Relaxed structures: P-3m1 Ge2Sb2Te5(0001) on Fm-3m GeTe(111)

2 cells of Ge2Sb2Te5(0001) on 2 of GeTe(111), with [11-20] along [10-1]; the film is strained by −0.9% and −0.9% in the plane and +1.1% along its normal. The learned potential PET-MAD placed the film on the substrate, for up to three pairs of terminations. DFT then relaxed up to 6 Å on each side of the interface, with the rest of the substrate held and the rest of the film rigid, and the same atoms of each slab alone.

The interface (22 Ge, 8 Sb and 34 Te atoms), relaxed in r2SCAN+rVV10:
64
Lattice="4.2036 0 0 0 7.2808 0 0 0 71.68" pbc="T T F"
Ge 2.116 6.057 7.107
Te 2.106 1.146 8.497
Te 0.015 4.823 8.478
Ge 0.008 0.042 10.031
Ge 2.106 3.708 10.549
Te 0.004 2.41 12.014
Te 2.103 6.015 12.099
Ge 2.102 1.214 13.781
Ge 0 4.854 13.781
Te 0 0 15.497
Te 2.102 3.64 15.497
Ge 0 2.427 17.213
Ge 2.102 6.067 17.213
Te 2.102 1.214 18.929
Te 0 4.854 18.929
Ge 0 0 20.645
Ge 2.102 3.64 20.645
Te 0 2.427 22.362
Te 2.102 6.067 22.362
Ge 2.102 1.214 24.078
Ge 0 4.854 24.078
Te 4.198 0.037 25.796
Te 2.098 3.68 25.759
Ge 2.102 6.016 27.304
Ge 4.194 2.403 27.74
Te 4.189 4.929 29.239
Te 2.092 1.252 29.288
Ge 2.091 3.633 30.611
Te 4.177 2.502 32.655
Te 2.071 6.165 32.653
Sb 2.074 1.287 34.448
Sb 4.173 4.939 34.373
Te 4.174 0.102 36.436
Te 2.071 3.736 36.439
Ge 4.173 2.536 38.131
Ge 2.071 6.176 38.131
Te 2.071 1.323 39.868
Te 4.173 4.963 39.868
Ge 4.173 0.109 41.605
Ge 2.071 3.749 41.605
Te 4.173 2.536 43.283
Te 2.071 6.176 43.283
Sb 2.071 1.323 45.334
Sb 4.173 4.963 45.334
Te 4.173 0.109 47.056
Te 2.071 3.749 47.056
Te 4.173 2.536 50.2
Te 2.071 6.176 50.2
Sb 2.071 1.323 51.921
Sb 4.173 4.963 51.921
Te 4.173 0.109 53.972
Te 2.071 3.749 53.972
Ge 4.173 2.536 55.65
Ge 2.071 6.176 55.65
Te 2.071 1.323 57.387
Te 4.173 4.963 57.387
Ge 4.173 0.109 59.125
Ge 2.071 3.749 59.125
Te 4.174 2.538 60.798
Te 2.072 6.179 60.798
Sb 2.073 1.327 62.831
Sb 4.175 4.967 62.831
Te 4.176 0.11 64.553
Te 2.074 3.75 64.553

The strained slab of P-3m1 Ge2Sb2Te5(0001) alone (8 Ge, 8 Sb and 20 Te atoms), relaxed in r2SCAN+rVV10:
36
Lattice="4.2036 0 0 0 7.2808 0 0 0 46.08" pbc="T T F"
Te 4.152 2.509 7.104
Te 2.05 6.149 7.106
Sb 2.051 1.293 8.828
Sb 4.152 4.931 8.83
Te 4.152 0.09 10.852
Te 2.05 3.73 10.853
Ge 4.151 2.519 12.547
Ge 2.049 6.16 12.547
Te 2.049 1.306 14.284
Te 4.151 4.946 14.284
Ge 4.151 0.092 16.022
Ge 2.049 3.733 16.022
Te 4.151 2.519 17.699
Te 2.049 6.16 17.699
Sb 2.049 1.306 19.75
Sb 4.151 4.946 19.75
Te 4.151 0.092 21.471
Te 2.049 3.733 21.471
Te 4.151 2.519 24.616
Te 2.049 6.16 24.616
Sb 2.049 1.306 26.337
Sb 4.151 4.946 26.337
Te 4.151 0.092 28.388
Te 2.049 3.733 28.388
Ge 4.151 2.519 30.066
Ge 2.049 6.16 30.066
Te 2.049 1.306 31.803
Te 4.151 4.946 31.803
Ge 4.151 0.092 33.541
Ge 2.049 3.733 33.541
Te 4.152 2.521 35.214
Te 2.05 6.162 35.214
Sb 2.051 1.31 37.247
Sb 4.153 4.95 37.247
Te 4.154 0.093 38.969
Te 2.053 3.734 38.969
